Relaxed crystal structures

InC3Te (P-6m2), relaxed in rev-vdW-DF2:
{"group": "P-6m2", "cell": {"a": 4.276, "c": 12.817}, "sites": [["C", "6l", 0.3336, 0.0001, 0], ["Te", "2g", 0, 0, 0.2791], ["In", "2h", "1/3", "2/3", 0.391]]}

InC3Te (R-3m), relaxed in rev-vdW-DF2:
{"group": "R-3m", "cell": {"a": 4.278, "c": 38.451}, "sites": [["C", "18f", 0.3336, 0, 0], ["Te", "6c", 0, 0, 0.0931], ["In", "6c", 0, 0, 0.4637]]}

InC3Br (R-3m), relaxed in rev-vdW-DF2:
{"group": "R-3m", "cell": {"a": 4.263, "c": 40.987}, "sites": [["C", "18f", 0.3332, 0, 0], ["In", "6c", 0, 0, 0.0885], ["Br", "6c", 0, 0, 0.2039]]}

InC3Te (P-6), relaxed in rev-vdW-DF2:
{"group": "P-6", "cell": {"a": 4.276, "c": 12.897}, "sites": [["C", "1a", 0, 0, 0], ["C", "1c", "1/3", "2/3", 0], ["C", "1e", "2/3", "1/3", 0], ["C", "3j", 0.3333, 0, 0], ["Te", "2g", 0, 0, 0.2802], ["In", "2h", "1/3", "2/3", 0.3916]]}

InMoS3 (P312), relaxed in rev-vdW-DF2:
{"group": "P312", "cell": {"a": 6.442, "c": 35.723}, "sites": [["Mo", "1a", 0, 0, 0], ["Mo", "3j", 0.5, 0.5, 0], ["S", "2h", "1/3", "2/3", 0.0434], ["S", "6l", 0.8333, 0.1667, 0.0434], ["S", "2g", 0, 0, 0.1285], ["S", "6l", 0.4995, 0.4994, 0.1284], ["Mo", "2h", "1/3", "2/3", 0.1719], ["Mo", "6l", 0.8341, 0.1673, 0.1719], ["S", "2g", 0, 0, 0.2155], ["S", "6l", 0.4986, 0.4985, 0.2152], ["S", "6l", 0.3326, 0, 0.3073], ["In", "6l", 0.6664, 0, 0.3435], ["In", "6l", 0.6665, 0, 0.4217], ["S", "6l", 0.3332, 0, 0.4577]]}

InMoS3 (P312), relaxed in rev-vdW-DF2:
{"group": "P312", "cell": {"a": 6.444, "c": 35.704}, "sites": [["Mo", "1a", 0, 0, 0], ["Mo", "3j", 0.5, 0.5, 0], ["S", "2h", "1/3", "2/3", 0.0435], ["S", "6l", 0.8333, 0.1667, 0.0435], ["S", "2g", 0, 0, 0.1284], ["S", "6l", 0.4999, 0.5001, 0.1285], ["Mo", "2h", "1/3", "2/3", 0.172], ["Mo", "6l", 0.8332, 0.1668, 0.1719], ["S", "2g", 0, 0, 0.215], ["S", "6l", 0.4999, 0.5, 0.2155], ["S", "2g", 0, 0, 0.3084], ["S", "2h", "1/3", "2/3", 0.3068], ["S", "2i", "2/3", "1/3", 0.3068], ["In", "6l", 0.6639, 0, 0.3435], ["In", "6l", 0.6659, 0, 0.4218], ["S", "6l", 0.3327, 0, 0.4579]]}

PtInSe3 (P-3m1), relaxed in rev-vdW-DF2:
{"group": "P-3m1", "cell": {"a": 3.861, "c": 18.543}, "sites": [["Pt", "2c", 0, 0, 0.1305], ["In", "2c", 0, 0, 0.4244], ["Se", "2d", "1/3", "2/3", 0.0631], ["Se", "2d", "1/3", "2/3", 0.8019], ["Se", "2d", "1/3", "2/3", 0.3491]]}

InZrS3 (P-3m1), relaxed in rev-vdW-DF2:
{"group": "P-3m1", "cell": {"a": 3.736, "c": 19.812}, "sites": [["Zr", "2c", 0, 0, 0.145], ["In", "2c", 0, 0, 0.4294], ["S", "2d", "1/3", "2/3", 0.0733], ["S", "2d", "1/3", "2/3", 0.7832], ["S", "2d", "1/3", "2/3", 0.3648]]}
